Relaxed crystal structures

Ba2AgC (R-3m), relaxed in r2SCAN:
{"group": "R-3m", "cell": {"a": 4.705, "c": 49.158}, "sites": [["Ba", "6c", 0, 0, 0.0443], ["Ba", "6c", 0, 0, 0.2052], ["Ag", "6c", 0, 0, 0.3333], ["C", "6c", 0, 0, 0.4871]]}

Ba2AgC (Pbam), relaxed in r2SCAN:
{"group": "Pbam", "cell": {"a": 8.265, "b": 15.868, "c": 4.399}, "sites": [["Ba", "4h", 0.2397, 0.0296, 0.5], ["Ba", "4g", 0.3793, 0.2891, 0], ["Ag", "4h", 0.0756, 0.3368, 0.5], ["C", "4g", 0.9821, 0.039, 0]]}

Ba2AgC (C2), relaxed in r2SCAN:
{"group": "C2", "cell": {"a": 4.686, "b": 24.586, "c": 4.888, "beta": 94.93}, "sites": [["Ba", "2a", 0, 0, 0], ["Ba", "2a", 0, 0.2366, 0], ["Ba", "2b", 0, 0.6183, 0.5], ["Ba", "2b", 0, 0.8562, 0.5], ["Ag", "2a", 0, 0.3934, 0], ["Ag", "2b", 0, 0.4584, 0.5], ["C", "4c", 0.0858, 0.1187, 0.9067]]}

Ba2AgC (P-1), relaxed in r2SCAN:
{"group": "P-1", "cell": {"a": 4.637, "b": 9.941, "c": 12.59, "alpha": 89.32, "beta": 101.56, "gamma": 88.82}, "sites": [["Ag", "2i", 0.0378, 0.3744, 0.0668], ["Ag", "2i", 0.0338, 0.8727, 0.064], ["Ba", "2i", 0.5743, 0.123, 0.1426], ["Ba", "2i", 0.5788, 0.6201, 0.1413], ["Ba", "2i", 0.2638, 0.3396, 0.381], ["Ba", "2i", 0.1455, 0.8963, 0.3814], ["C", "2i", 0.8069, 0.1613, 0.3816], ["C", "2i", 0.6023, 0.0766, 0.3803]]}

Ba2AgC (C2/m), relaxed in r2SCAN:
{"group": "C2/m", "cell": {"a": 71.782, "b": 4.446, "c": 4.847, "beta": 91.42}, "sites": [["Ag", "4i", 0.0117, 0, 0.7543], ["Ag", "4i", 0.5793, 0, 0.2776], ["Ag", "4i", 0.603, 0, 0.7847], ["Ba", "4i", 0.5253, 0, 0.2593], ["Ba", "4i", 0.0663, 0, 0.7744], ["Ba", "4i", 0.1172, 0, 0.2903], ["Ba", "4i", 0.6541, 0, 0.7807], ["Ba", "4i", 0.6914, 0, 0.2491], ["Ba", "4i", 0.2279, 0, 0.7435], ["C", "4i", 0.157, 0, 0.3707], ["C", "4i", 0.1729, 0, 0.5181], ["C", "4i", 0.1888, 0, 0.6655]]}

Ba2AgC (P-1), relaxed in r2SCAN:
{"group": "P-1", "cell": {"a": 9.227, "b": 9.546, "c": 12.962, "alpha": 89.68, "beta": 100.56, "gamma": 90.19}, "sites": [["Ag", "2i", 0.0181, 0.3743, 0.0648], ["Ag", "2i", 0.5171, 0.3746, 0.0677], ["Ag", "2i", 0.0164, 0.8749, 0.0678], ["Ag", "2i", 0.518, 0.8742, 0.0651], ["Ba", "2i", 0.2868, 0.1243, 0.1479], ["Ba", "2i", 0.7845, 0.125, 0.1339], ["Ba", "2i", 0.2865, 0.6241, 0.1349], ["Ba", "2i", 0.7898, 0.6226, 0.1471], ["Ba", "2i", 0.6128, 0.3889, 0.3739], ["Ba", "2i", 0.0788, 0.858, 0.3734], ["Ba", "2i", 0.1154, 0.3587, 0.3889], ["Ba", "2i", 0.5827, 0.8894, 0.3865], ["C", "2i", 0.3975, 0.1695, 0.3799], ["C", "2i", 0.3007, 0.0747, 0.3811], ["C", "2i", 0.8953, 0.5767, 0.3786], ["C", "2i", 0.7998, 0.6706, 0.3837]]}

Ba2AgC (C2/m), relaxed in r2SCAN:
{"group": "C2/m", "cell": {"a": 8.432, "b": 4.578, "c": 16.989, "beta": 109.06}, "sites": [["Ba", "4i", 0.0885, 0, 0.1354], ["Ba", "4i", 0.5684, 0, 0.3975], ["Ag", "4i", 0.3375, 0, 0.0004], ["C", "4i", 0.0789, 0, 0.519]]}

Ba2AgC (P-1), relaxed in r2SCAN:
{"group": "P-1", "cell": {"a": 4.642, "b": 9.961, "c": 61.592, "alpha": 87.96, "beta": 89.52, "gamma": 88.73}, "sites": [["Ag", "2i", -0.0013, 0.372, 0.0134], ["Ag", "2i", -0.0013, 0.872, 0.0134], ["Ba", "2i", 0.4973, 0.1187, 0.028], ["Ba", "2i", 0.4973, 0.6188, 0.028], ["Ba", "2i", -0.0072, 0.3583, 0.074], ["Ba", "2i", -0.0068, 0.859, 0.0741], ["Ag", "2i", 0.4916, 0.1055, 0.0888], ["Ag", "2i", 0.4917, 0.6054, 0.0887], ["Ag", "2i", 0.4889, 0.3494, 0.1156], ["Ag", "2i", 0.4891, 0.8496, 0.1156], ["Ba", "2i", -0.0124, 0.0967, 0.1304], ["Ba", "2i", -0.0122, 0.5959, 0.1301], ["Ba", "2i", 0.4815, 0.3366, 0.1763], ["Ba", "2i", 0.4848, 0.8343, 0.1759], ["Ag", "2i", -0.0187, 0.0822, 0.1905], ["Ag", "2i", -0.0182, 0.5817, 0.191], ["Ag", "2i", -0.0197, 0.3265, 0.2178], ["Ag", "2i", -0.022, 0.8254, 0.2167], ["Ba", "2i", 0.4757, 0.0713, 0.2326], ["Ba", "2i", 0.4786, 0.5731, 0.2325], ["Ba", "2i", 0.027, 0.2857, 0.2797], ["Ba", "2i", 0.9102, 0.8443, 0.2811], ["C", "2i", 0.5696, 0.1086, 0.2805], ["C", "2i", 0.3649, 0.0246, 0.2804], ["Ba", "2i", 0.4843, 0.0488, 0.328], ["Ba", "2i", 0.3644, 0.6071, 0.3297], ["C", "2i", 0.0243, 0.8709, 0.3292], ["C", "2i", 0.8233, 0.7852, 0.3289], ["Ba", "2i", 0.9353, 0.8109, 0.3766], ["Ba", "2i", 0.815, 0.3702, 0.3788], ["C", "2i", 0.4764, 0.633, 0.3779], ["C", "2i", 0.2741, 0.548, 0.3775], ["Ba", "2i", 0.3852, 0.5746, 0.4255], ["Ba", "2i", 0.2645, 0.1342, 0.4278], ["C", "2i", 0.9262, 0.3968, 0.4267], ["C", "2i", 0.7232, 0.312, 0.4265], ["Ba", "2i", 0.8351, 0.3386, 0.4744], ["Ba", "2i", 0.7144, 0.8977, 0.4767], ["C", "2i", 0.3759, 0.1606, 0.4757], ["C", "2i", 0.1735, 0.0756, 0.4754]]}

Ba2AgC (P-1), relaxed in r2SCAN:
{"group": "P-1", "cell": {"a": 4.591, "b": 10.086, "c": 34.664, "alpha": 88.13, "beta": 85.94, "gamma": 89.93}, "sites": [["C", "2i", 0.9777, 0.2658, 0.0746], ["C", "2i", 0.9711, 0.1586, 0.098], ["C", "2i", 0.9831, 0.3734, 0.0514], ["C", "2i", 0.4252, 0.7655, 0.0729], ["C", "2i", 0.3855, 0.6993, 0.1067], ["C", "2i", 0.464, 0.8338, 0.0396], ["Ba", "2i", 0.4663, 0.4191, 0.1017], ["Ba", "2i", 0.8889, 0.8806, 0.1121], ["Ba", "2i", 0.4917, 0.1217, 0.0434], ["Ba", "2i", 0.9664, 0.6534, 0.0312], ["Ba", "2i", 1.0603, 0.1649, 0.1798], ["Ba", "2i", 0.2612, 0.6535, 0.1866], ["Ba", "2i", 0.6242, 0.3976, 0.2692], ["Ba", "2i", 0.6225, 0.904, 0.2682], ["Ag", "2i", 0.1061, 0.1484, 0.294], ["Ag", "2i", 0.1122, 0.648, 0.2943], ["Ag", "2i", 0.0842, 0.3926, 0.3428], ["Ag", "2i", 0.0837, 0.893, 0.3422], ["Ba", "2i", 0.5683, 0.1391, 0.3681], ["Ba", "2i", 0.5723, 0.6405, 0.3677], ["Ba", "2i", 0.0264, 0.3807, 0.4502], ["Ba", "2i", 0.0268, 0.8805, 0.4503], ["Ag", "2i", 0.5127, 0.1277, 0.4757], ["Ag", "2i", 0.5132, 0.6278, 0.4757]]}

Ba2AgC (P1), relaxed in r2SCAN:
{"group": "P1", "cell": {"a": 4.622, "b": 10.064, "c": 57.805, "alpha": 88.28, "beta": 88.14, "gamma": 89.83}, "sites": [["C", "1a", 0, 0, 0], ["C", "1a", 0.4994, 0.5001, -0.0001], ["C", "1a", 0.9942, 0.8876, 0.0126], ["C", "1a", 0.0057, 0.1125, 0.9874], ["C", "1a", 0.4928, 0.4358, 0.0203], ["C", "1a", 0.5061, 0.5641, 0.9794], ["C", "1a", 0.9757, 0.5379, 0.0875], ["C", "1a", 0.0229, 0.4616, 0.912], ["C", "1a", 0.9741, 0.4286, 0.1009], ["C", "1a", 0.0247, 0.5702, 0.8984], ["C", "1a", 0.9765, 0.6481, 0.0742], ["C", "1a", 0.0216, 0.3526, 0.9256], ["C", "1a", 0.4378, 0.0363, 0.0875], ["C", "1a", 0.5628, 0.9643, 0.9126], ["C", "1a", 0.4094, 0.9724, 0.1079], ["C", "1a", 0.5909, 0.028, 0.8922], ["C", "1a", 0.4655, 0.1023, 0.0673], ["C", "1a", 0.5353, 0.8975, 0.9328], ["C", "1a", 0.1876, 0.4735, 0.2037], ["C", "1a", -0.0266, 0.3931, 0.2035], ["Ba", "1a", 0.4912, 0.151, 0.0177], ["Ba", "1a", 0.5088, 0.8485, 0.9822], ["Ba", "1a", 0.9909, 0.6111, 0.0249], ["Ba", "1a", 0.008, 0.389, 0.9751], ["Ba", "1a", 0.4732, 0.6895, 0.1042], ["Ba", "1a", 0.5255, 0.3087, 0.8955], ["Ba", "1a", 0.9124, 0.1537, 0.1113], ["Ba", "1a", 0.0878, 0.8491, 0.8892], ["Ba", "1a", 0.4786, 0.3902, 0.0697], ["Ba", "1a", 0.5196, 0.6091, 0.93], ["Ba", "1a", 0.9671, 0.9248, 0.0619], ["Ba", "1a", 0.0338, 0.0755, 0.9382], ["Ba", "1a", 0.0433, 0.4459, 0.1524], ["Ba", "1a", 0.9585, 0.5577, 0.8489], ["Ba", "1a", 0.3203, 0.9255, 0.1549], ["Ba", "1a", 0.6796, 0.0719, 0.8442], ["Ba", "1a", 0.6514, 0.6486, 0.2053], ["Ba", "1a", 0.5134, 0.2169, 0.2034], ["Ba", "1a", 0.3475, 0.3345, 0.7943], ["Ba", "1a", 0.3445, 0.8229, 0.7956], ["Ba", "1a", 0.0651, 0.4224, 0.2543], ["Ba", "1a", 0.0642, 0.9258, 0.2526], ["Ba", "1a", 0.8654, 0.5894, 0.7472], ["Ba", "1a", 0.8648, 0.0886, 0.7482], ["Ba", "1a", 0.0423, 0.1619, 0.3134], ["Ba", "1a", 0.0395, 0.6664, 0.3131], ["Ba", "1a", 0.8892, 0.8506, 0.6881], ["Ba", "1a", 0.8891, 0.3489, 0.6882], ["Ba", "1a", 0.5214, 0.4059, 0.3621], ["Ba", "1a", 0.5215, 0.9056, 0.3624], ["Ba", "1a", 0.4093, 0.6082, 0.639], ["Ba", "1a", 0.4093, 0.1083, 0.639], ["Ba", "1a", 0.4973, 0.1458, 0.4219], ["Ba", "1a", 0.4973, 0.6453, 0.4219], ["Ba", "1a", 0.4334, 0.8684, 0.5794], ["Ba", "1a", 0.4334, 0.3684, 0.5794], ["Ba", "1a", -0.0225, 0.3871, 0.4708], ["Ba", "1a", -0.0225, 0.887, 0.4708], ["Ba", "1a", 0.9533, 0.6267, 0.5305], ["Ba", "1a", 0.9533, 0.1267, 0.5305], ["Ag", "1a", 0.5573, 0.1704, 0.2697], ["Ag", "1a", 0.5597, 0.6729, 0.2696], ["Ag", "1a", 0.3716, 0.8418, 0.7317], ["Ag", "1a", 0.3718, 0.3423, 0.7317], ["Ag", "1a", 0.5471, 0.4164, 0.2986], ["Ag", "1a", 0.5471, 0.9169, 0.2972], ["Ag", "1a", 0.3829, 0.5973, 0.7032], ["Ag", "1a", 0.383, 0.0971, 0.7036], ["Ag", "1a", 0.0151, 0.153, 0.3777], ["Ag", "1a", 0.0152, 0.6532, 0.3777], ["Ag", "1a", 0.9156, 0.861, 0.6236], ["Ag", "1a", 0.9156, 0.3609, 0.6236], ["Ag", "1a", 0.0035, 0.3982, 0.4064], ["Ag", "1a", 0.0036, 0.8981, 0.4065], ["Ag", "1a", 0.927, 0.6157, 0.5949], ["Ag", "1a", 0.9272, 0.1157, 0.5949], ["Ag", "1a", 0.4712, 0.1344, 0.4863], ["Ag", "1a", 0.4712, 0.6343, 0.4863], ["Ag", "1a", 0.4596, 0.8794, 0.515], ["Ag", "1a", 0.4596, 0.3794, 0.515]]}

BaC (C2/m), no spin, relaxed in r2SCAN:
{"group": "C2/m", "cell": {"a": 8.143, "b": 4.274, "c": 8.712, "beta": 113.75}, "sites": [["Ba", "4i", 0.2259, 0, 0.2152], ["C", "4i", 0.4526, 0, 0.0434]]}

Ba2AgC (Cmce), relaxed in r2SCAN:
{"group": "Cmce", "cell": {"a": 47.757, "b": 8.095, "c": 8.055}, "sites": [["Ba", "8e", 0.25, 0.1332, 0.25], ["Ba", "8f", 0, 0.2511, 0.7532], ["Ba", "16g", 0.0855, 0.2507, 0.7532], ["Ba", "16g", 0.1734, 0.2037, 0.3258], ["Ag", "8d", 0.0434, 0, 0], ["Ag", "8d", 0.1293, 0, 0], ["Ag", "8d", 0.4566, 0, 0], ["C", "8d", 0.2881, 0, 0], ["C", "16g", 0.2112, 0.1234, 0.6084]]}

Ba2C3 (Cmce), relaxed in r2SCAN:
{"group": "Cmce", "cell": {"a": 7.532, "b": 8.03, "c": 7.664}, "sites": [["Ba", "8e", 0.25, 0.1383, 0.25], ["C", "4a", 0, 0, 0], ["C", "8f", 0, 0.14, 0.9085]]}
